Relaxed point defects in Re2Mg5N8 (Pm)

Each is one defect in a periodic cell, named by the atoms that it adds and removes. Nearby atoms may have rearranged, and its site needn't be the most stable one. Unless it was free, the lattice is the bulk crystal's, which may come from another functional.

One interstitial Cu atom (CuMg20N32Re8, net moment 0.9 μB), relaxed in r2SCAN with the lattice free:
61
Lattice="-5.7387 6.8017 5.2813 -5.7109 -6.7781 5.2806 5.6854 6.7787 5.3129" pbc="T T T"
N -1.168 -0.013 1.702
Mg -1.883 -1.718 2.559
Mg -1.848 1.679 2.598
N -4.726 -3.416 4.441
N -4.757 3.381 4.444
N 0.957 3.356 4.475
N -1.873 -1.573 4.645
N -1.875 1.507 4.704
N -1.892 5.197 4.664
N 3.821 5.21 4.696
N -5.045 -0.038 4.875
Mg -3.922 1.63 5.212
Mg -0.979 3.361 5.229
Mg 1.79 5.095 5.198
Mg -3.881 -1.681 5.278
Re -1.049 -0.047 5.312
Mg -3.91 5.113 5.273
Re -1.094 6.761 5.283
N -6.989 -0.018 7.001
N -1.306 6.765 7.037
N -1.171 -0.097 7.12
N -6.501 -3.403 7.279
N -3.854 -1.981 7.337
N -3.942 1.931 7.28
N -0.842 3.32 7.338
N -6.545 3.378 7.272
N 1.878 4.642 7.251
N -3.905 4.794 7.318
N -3.898 8.733 7.301
N 1.9 8.852 7.305
Re -4.739 -3.409 7.899
Mg -7.607 -1.737 7.852
Mg -2.018 1.618 7.853
Mg -7.642 1.691 7.85
Re 0.926 3.303 7.91
Re -4.794 3.363 7.889
Mg -1.929 5.042 7.872
Mg -1.945 8.488 7.872
Cu -1.956 -1.847 7.954
N -4.777 3.355 9.736
N -10.741 -0.019 9.95
N -7.607 1.539 9.938
N -1.922 1.511 9.937
N -1.895 5.188 9.95
N -1.898 8.319 9.949
N -5.064 -0.018 10.209
N -5.048 6.753 10.237
Re -1.084 -0.031 10.531
Mg -9.627 1.641 10.543
Mg -3.932 1.636 10.549
Mg -6.731 3.393 10.501
Mg -0.992 3.353 10.5
Mg -3.902 5.073 10.486
Mg -3.913 8.445 10.496
Mg -1.027 10.164 10.48
Re -1.097 6.754 10.559
N -6.51 3.374 12.588
N -3.958 4.975 12.623
N -3.994 8.537 12.639
Mg -4.939 6.734 13.119
Re -4.785 3.427 13.195
